Relaxed surfaces of TiZn3Pd4 (P21/m)

Miller indices refer to the conventional cell with roughly a = 4.5 Å, b = 5.8 Å, c = 9.0 Å, beta = 100.1°. A slab's termination, or an adsorbate's site, needn't be the most stable one. Unless it was free, the lattice is the bulk crystal's, which may come from another functional.

A (001) slab (16 Pd, 4 Ti and 12 Zn atoms), relaxed in r2SCAN:
32
Lattice="4.5243 0 0 0 5.7045 0 0 0 30.2382" pbc="T T F"
Zn 4.268 1.426 7.333
Zn 4.244 4.278 7.286
Pd 1.971 0.008 7.446
Pd 1.971 2.845 7.446
Ti 1.729 4.278 9.512
Pd 3.982 0.005 9.588
Zn 1.706 1.426 9.621
Pd 3.982 2.848 9.588
Ti 3.509 1.426 11.821
Pd 1.263 2.863 11.819
Zn 3.528 4.278 11.782
Pd 1.263 5.694 11.819
Zn 0.9 1.426 14.017
Pd 3.157 2.858 14.001
Zn 0.875 4.278 14.037
Pd 3.157 5.698 14.001
Pd 0.344 0.006 16.237
Zn 2.626 1.426 16.202
Pd 0.344 2.846 16.237
Zn 2.601 4.278 16.221
Pd 2.238 0.01 18.419
Pd 2.238 2.842 18.419
Ti 4.516 4.278 18.417
Zn 4.497 1.426 18.456
Zn 1.795 4.278 20.617
Ti 1.772 1.426 20.727
Pd 4.043 2.857 20.65
Pd 4.043 5.7 20.65
Pd 1.53 2.86 22.792
Pd 1.53 5.697 22.792
Zn 3.757 4.278 22.905
Zn 3.782 1.426 22.952

A (100) slab (24 Pd, 6 Ti and 18 Zn atoms), relaxed in r2SCAN:
48
Lattice="5.7045 0 0 0 9.0498 0 0 0 25.8844" pbc="T T F"
Zn 4.278 0.383 7.297
Zn 1.426 4.855 7.297
Zn 4.278 4.909 7.251
Pd 2.855 7.167 7.365
Pd 5.702 7.167 7.365
Ti 1.426 0.464 7.517
Pd 2.872 2.649 7.606
Pd 5.684 2.649 7.606
Pd 0.002 4.886 9.533
Pd 2.85 4.886 9.533
Ti 4.278 7.118 9.461
Zn 1.426 7.175 9.536
Pd 2.875 0.356 9.664
Pd 5.681 0.356 9.664
Zn 1.426 2.579 9.742
Zn 4.278 2.62 9.761
Zn 4.278 4.506 11.738
Zn 1.426 4.486 11.754
Pd 0.001 6.762 11.765
Pd 2.851 6.762 11.765
Pd 2.856 2.188 11.929
Pd 5.701 2.188 11.929
Ti 1.426 9.025 11.889
Zn 4.278 8.972 11.904
Pd 0.003 4.088 13.955
Pd 2.849 4.088 13.955
Ti 4.278 6.302 13.995
Zn 1.426 6.354 13.981
Zn 1.426 1.77 14.147
Zn 4.278 1.791 14.13
Pd 2.853 8.564 14.119
Pd 5.704 8.564 14.119
Zn 1.426 3.657 16.124
Zn 4.278 3.697 16.142
Pd 0.023 5.921 16.22
Pd 2.829 5.921 16.22
Zn 4.278 8.151 16.349
Pd 2.854 1.391 16.352
Pd 5.702 1.391 16.352
Ti 1.426 8.209 16.423
Pd 0.02 3.627 18.278
Pd 2.832 3.627 18.278
Ti 4.278 5.812 18.367
Pd 0.002 8.159 18.519
Pd 2.85 8.159 18.519
Zn 1.426 1.367 18.633
Zn 4.278 1.421 18.587
Zn 1.426 5.894 18.588

A (12-2) slab (40 Pd, 10 Ti and 30 Zn atoms), relaxed in r2SCAN:
80
Lattice="10.6977 0 0 -4.6061 9.6542 0 0 0 23.6172" pbc="T T F"
Zn 6.528 0.846 7.234
Zn 2.72 3.376 7.271
Zn 4.251 5.689 7.342
Zn -1.095 5.754 7.293
Zn 5.753 8.133 7.25
Ti 1.2 0.927 7.424
Pd 0.027 3.342 7.389
Pd 6.903 5.737 7.395
Pd 1.566 5.76 7.442
Pd -2.267 8.163 7.404
Zn 0.449 8.198 7.367
Pd 9.184 0.891 7.506
Pd 3.845 0.963 7.542
Pd 5.405 3.267 7.519
Ti 8.031 3.308 7.461
Pd 3.115 8.141 7.526
Ti 0.739 4.595 9.494
Ti -3.152 7.023 9.483
Pd 4.902 6.996 9.549
Zn -0.804 2.202 9.575
Pd 1.899 2.19 9.575
Pd 7.204 2.154 9.556
Pd -1.97 4.601 9.591
Pd 3.372 4.624 9.631
Zn 6.066 4.574 9.601
Pd -0.462 7.011 9.594
Zn 2.202 7.053 9.641
Pd -4.289 9.441 9.565
Zn -1.606 9.427 9.615
Pd 1.075 9.458 9.627
Zn 4.537 2.21 9.703
Zn 3.737 9.406 9.663
Ti 0.72 1.241 11.81
Pd 3.416 1.23 11.85
Pd 8.775 1.21 11.767
Zn 6.081 1.263 11.845
Zn 2.265 3.633 11.82
Zn 7.603 3.607 11.804
Pd -0.421 3.654 11.804
Zn -1.569 6.05 11.797
Pd 1.117 6.029 11.813
Pd 6.467 6.021 11.75
Zn 3.791 6.075 11.813
Ti -0.024 8.442 11.808
Zn 5.312 8.419 11.772
Pd -2.721 8.453 11.767
Pd 4.926 3.662 11.867
Pd 2.618 8.473 11.851
Zn 6.856 7.473 13.914
Pd 10.318 0.225 13.99
Zn 2.302 0.256 14.002
Zn 7.656 0.277 13.954
Zn 9.191 2.63 13.976
Pd 1.157 2.672 14.024
Pd 2.665 5.082 14.026
Zn 5.327 5.109 14.016
Pd 8.021 5.059 13.986
Pd -1.203 7.493 14.042
Zn 1.5 7.481 14.042
Pd 4.985 0.242 14.052
Ti 3.848 2.66 14.134
Pd 6.491 2.687 14.068
Ti -0.043 5.088 14.123
Pd 4.189 7.529 14.061
Pd 8.279 1.542 16.091
Pd 5.988 6.415 16.098
Pd -3.15 8.72 16.075
Pd 2.209 8.792 16.112
Pd 2.962 1.52 16.213
Pd -0.87 3.923 16.175
Pd 4.491 3.946 16.223
Pd 0.668 6.341 16.228
Ti 3.362 6.375 16.156
Ti -0.504 8.756 16.193
Zn 0.247 1.485 16.25
Zn 1.79 3.929 16.324
Zn 7.143 3.994 16.275
Zn -2.025 6.307 16.346
Zn 5.64 1.549 16.367
Zn 4.865 8.837 16.384
